Relaxed surfaces of Hf2N2Se (P-3m1)

Miller indices refer to the conventional cell with roughly a = 3.6 Å, c = 6.6 Å. A slab's termination, or an adsorbate's site, needn't be the most stable one. Unless it was free, the lattice is the bulk crystal's, which may come from another functional.

A (0001) slab (8 Hf, 8 N and 4 Se atoms), relaxed in r2SCAN:
20
Lattice="3.6096 0 0 0 6.252 0 0 0 28.2491" pbc="T T F"
Se 0 0.131 7.641
Hf 1.805 5.351 9.4
Hf 0 2.014 9.635
N 0 4.075 9.766
N 1.805 1.107 10.037
N 1.805 5.211 11.606
N 0 2.086 11.756
Hf 0 4.18 12.015
Hf 1.805 1.032 12.177
Se 1.805 3.17 14.125
Se 0 6.208 14.124
Hf 0 2.094 16.072
Hf 1.805 5.198 16.235
N 1.805 1.04 16.493
N 0 4.167 16.643
N 0 2.019 18.212
N 1.805 5.303 18.483
Hf 1.805 1.112 18.614
Hf 0 4.027 18.849
Se 1.805 2.995 20.608

A (0001) slab (4 Hf, 4 N and 2 Se atoms), relaxed in r2SCAN:
10
Lattice="3.6096 0 0 -1.8048 3.126 0 0 0 26.5151" pbc="T T F"
N 0 2.084 7.433
Hf 1.805 1.042 7.932
Se 0 0 9.937
Hf 0 2.084 11.965
N 1.805 1.042 12.389
N 0 2.084 14.126
Hf 1.805 1.042 14.55
Se 0 0 16.579
Hf 0 2.084 18.583
N 1.805 1.042 19.083

A (01-11) slab (12 Hf, 12 N and 6 Se atoms), relaxed in r2SCAN:
30
Lattice="3.6096 0 0 -1.8048 7.3251 0 0 0 30.8176" pbc="T T F"
N 1.805 4.03 7.592
Se 0 0.079 8.005
Hf 0 4.855 8.249
Hf 1.805 2.208 8.549
N 0 3.016 9.307
N 0 5.55 10.274
Hf 1.805 6.384 11.03
Se 1.805 1.291 11.191
Hf 0 3.614 11.296
N 1.805 4.451 12.006
N 1.805 6.884 13.136
Hf 1.805 0.383 13.905
Se 0 2.669 13.997
Hf 1.805 4.95 14.074
N 0 5.77 14.84
N 1.805 0.9 15.978
Hf 0 1.721 16.744
Se 1.805 4.002 16.821
Hf 0 6.287 16.913
N 1.805 7.111 17.682
N 0 2.219 18.811
Hf 1.805 3.056 19.522
Se 0 5.38 19.627
Hf 0 0.287 19.787
N 1.805 1.12 20.543
N 1.805 3.654 21.51
Hf 0 4.462 22.268
Hf 1.805 1.815 22.568
Se 1.805 6.591 22.813
N 0 2.64 23.225

A (01-12) slab (24 Hf, 24 N and 12 Se atoms), relaxed in r2SCAN:
60
Lattice="7.2192 0 0 0 9.1089 0 0 0 28.6405" pbc="T T F"
Se 0 8.58 7.412
N 0 5.412 7.83
N 3.61 5.81 7.863
Hf 1.696 6.592 8.22
Hf 5.524 6.592 8.22
Hf 3.61 4.326 9.344
Hf 0 4.174 9.39
Se 1.857 2.105 9.474
Se 5.363 2.105 9.474
N 1.784 5.254 9.832
N 5.436 5.254 9.832
N 1.878 7.99 9.887
N 5.341 7.99 9.887
Hf 0 9.003 10.193
Hf 3.61 9.025 10.435
Hf 1.81 6.503 11.484
Hf 5.409 6.503 11.484
N 0 7.499 11.811
N 3.61 7.531 11.939
N 0 1.072 12.076
Se 3.61 4.262 12.116
N 3.61 1.117 12.183
Se 0 4.257 12.18
Hf 1.78 2.108 12.641
Hf 5.439 2.108 12.641
Hf 0 8.656 13.611
Hf 3.61 8.676 13.698
N 1.784 0.563 14.121
N 5.435 0.563 14.121
Se 1.794 6.437 14.32
Se 5.425 6.437 14.32
N 1.784 3.201 14.519
N 5.435 3.201 14.519
Hf 3.61 4.197 14.942
Hf 0 4.217 15.03
Hf 1.78 1.656 16
Hf 5.439 1.656 16
N 3.61 2.648 16.457
Se 0 8.616 16.461
Se 3.61 8.611 16.524
N 0 2.693 16.565
N 3.61 5.342 16.701
N 0 5.374 16.83
Hf 1.81 6.371 17.156
Hf 5.409 6.371 17.156
Hf 3.61 3.848 18.205
Hf 0 3.87 18.447
N 1.878 4.884 18.753
N 5.341 4.884 18.753
N 1.784 7.62 18.808
N 5.436 7.62 18.808
Se 1.857 1.66 19.166
Se 5.363 1.66 19.166
Hf 3.61 8.547 19.296
Hf 0 8.699 19.25
Hf 1.696 6.281 20.42
Hf 5.524 6.281 20.42
N 3.61 7.063 20.777
N 0 7.461 20.811
Se 0 4.294 21.228
